Relaxed structures from a DFT study of these cases:
- solid Zr(C15H27NSi)(C5H5)(Me) (C15H27NSi has SMILES Cc1c(C)c(C)[c-]([Si](C)(C)[N-]C(C)(C)C)c1C); molecular crystal, 4 formula units per primitive cell, an ordered model of a disordered crystal
- gaseous Zr(C15H27NSi)(C5H5)(Me) (C15H27NSi has SMILES Cc1c(C)c(C)[c-]([Si](C)(C)[N-]C(C)(C)C)c1C); 4 formula units per primitive cell, an ordered model of a disordered crystal

They can include metastable forms, forms that only their symmetry keeps from distorting, and reference structures, such as a clean host or a free molecule. Many lattices were held, and may come from another functional.

The crystal (ZrSiC21H35N), relaxed in rev-vdW-DF2 with the lattice free:
{"group": "Pna2_1", "cell": {"a": 15.651, "b": 9.937, "c": 13.398}, "sites": [["C", "4a", 0.0047, 0.7071, 0.2366], ["C", "4a", 0.0076, 0.8553, 0.5133], ["C", "4a", 0.0203, 0.8099, 0.832], ["C", "4a", 0.031, 0.4271, 0.6971], ["C", "4a", 0.0387, 0.9443, 0.5881], ["C", "4a", 0.0544, 0.7335, 0.5199], ["C", "4a", 0.0718, 0.3976, 0.5949], ["C", "4a", 0.0994, 0.4736, 0.7717], ["C", "4a", 0.1052, 0.8775, 0.6402], ["C", "4a", 0.1147, 0.7472, 0.5986], ["C", "4a", 0.1575, 0.0058, 0.3249], ["C", "4a", 0.164, 0.1175, 0.2502], ["C", "4a", 0.1662, 0.1014, 0.144], ["C", "4a", 0.1689, 0.9689, 0.0909], ["C", "4a", 0.1713, 0.5872, 0.0459], ["C", "4a", 0.1754, 0.2567, 0.2714], ["C", "4a", 0.1769, 0.2311, 0.0999], ["C", "4a", 0.1819, 0.3162, 0.374], ["C", "4a", 0.1822, 0.329, 0.1787], ["C", "4a", 0.1893, 0.2573, 0.9903], ["C", "4a", 0.2028, 0.6166, 0.265], ["H", "4a", 0.0155, 0.0459, 0.6025], ["H", "4a", 0.0183, 0.2297, 0.3945], ["H", "4a", 0.0226, 0.3679, 0.5403], ["H", "4a", 0.0231, 0.9206, 0.8403], ["H", "4a", 0.0368, 0.694, 0.309], ["H", "4a", 0.0423, 0.1226, 0.9592], ["H", "4a", 0.0447, 0.6447, 0.4736], ["H", "4a", 0.0473, 0.219, 0.7462], ["H", "4a", 0.051, 0.7504, 0.1834], ["H", "4a", 0.0697, 0.49, 0.8453], ["H", "4a", 0.0861, 0.7713, 0.8408], ["H", "4a", 0.106, 0.4854, 0.5652], ["H", "4a", 0.1165, 0.9234, 0.298], ["H", "4a", 0.1182, 0.3141, 0.6011], ["H", "4a", 0.1296, 0.5687, 0.7492], ["H", "4a", 0.1303, 0.0404, 0.3961], ["H", "4a", 0.1356, 0.8906, 0.1339], ["H", "4a", 0.137, 0.4001, 0.3852], ["H", "4a", 0.1393, 0.3217, 0.9577], ["H", "4a", 0.1398, 0.972, 0.016], ["H", "4a", 0.1409, 0.5362, 0.9824], ["H", "4a", 0.1424, 0.9177, 0.7019], ["H", "4a", 0.1499, 0.3967, 0.7792], ["H", "4a", 0.1513, 0.6935, 0.0436], ["H", "4a", 0.162, 0.6733, 0.6215], ["H", "4a", 0.1687, 0.2405, 0.4318], ["H", "4a", 0.1784, 0.6072, 0.3417], ["H", "4a", 0.1902, 0.1626, 0.9477], ["H", "4a", 0.2005, 0.7239, 0.2444], ["H", "4a", 0.2209, 0.9624, 0.3411], ["H", "4a", 0.2291, 0.0868, 0.766], ["H", "4a", 0.2356, 0.9346, 0.0815], ["H", "4a", 0.2412, 0.5847, 0.0339], ["H", "4a", 0.2471, 0.3549, 0.3875], ["H", "4a", 0.2489, 0.8077, 0.4774], ["N", "4a", 0.0374, 0.4696, 0.1898], ["Si", "4a", 0.1453, 0.5078, 0.1701], ["Zr", "4a", 0.034, 0.2528, 0.1787]]}

A free molecule (21 C, 35 H, 1 N, 1 Si and 1 Zr atoms), relaxed in rev-vdW-DF2:
59
pbc="F F F"
H 0.189 3.073 2.219
H 0.817 2.557 3.807
H -0.557 1.7 3.071
H 0.764 -0.585 3.187
H 2.049 0.328 4.018
H 2.419 -0.624 2.549
H 2.59 2.934 1.417
H 3.463 1.374 1.475
H 3.118 2.271 2.976
H -0.217 -3.475 -3.458
H -1.184 -3.798 -2.006
H 0.584 -3.751 -1.893
H -2.954 -1.552 -3.665
H -3.05 -2.554 -2.209
H -3.702 -0.903 -2.196
H 2.756 -0.917 -2.669
H 2.293 -2.455 -1.912
H 2.698 -1.057 -0.899
H -1.768 2.221 -2.806
H -2.143 2.108 -1.08
H -3.118 1.209 -2.259
H 3.417 2.758 -0.855
H 2.959 1.909 -2.35
H 3.615 0.994 -0.974
H 1.086 4.086 -0.181
H -0.566 3.452 -0.338
H 0.423 3.746 -1.792
H -0.031 -3.536 0.543
H 0.674 -2.67 1.922
H 1.52 -2.678 0.36
H -1.299 -0.347 3.445
H -2.436 1.451 1.772
H -1.747 -2.808 2.452
H -3.646 0.091 -0.201
H -3.194 -2.55 0.195
N 0.853 0.801 0.832
C 0.396 2.197 2.853
C 1.667 0.02 3.031
C 2.717 2 1.986
C -0.285 -3.279 -2.373
C -2.876 -1.527 -2.564
C 2.198 -1.364 -1.83
C -2.094 1.527 -2.014
C 1.383 1.246 2.149
C 2.964 1.835 -1.248
C 0.451 3.386 -0.75
C 0.525 -2.625 0.83
C -1.837 -0.576 2.529
C -2.446 0.369 1.659
C -2.087 -1.872 2.017
C -3.077 -0.349 0.613
C -2.847 -1.736 0.829
C -0.345 -1.808 -2.099
C -1.531 -1.012 -2.151
C 0.758 -0.938 -1.874
C -1.162 0.349 -1.933
C 0.264 0.408 -1.748
Si 1.174 1.642 -0.668
Zr -0.585 -0.695 0.26
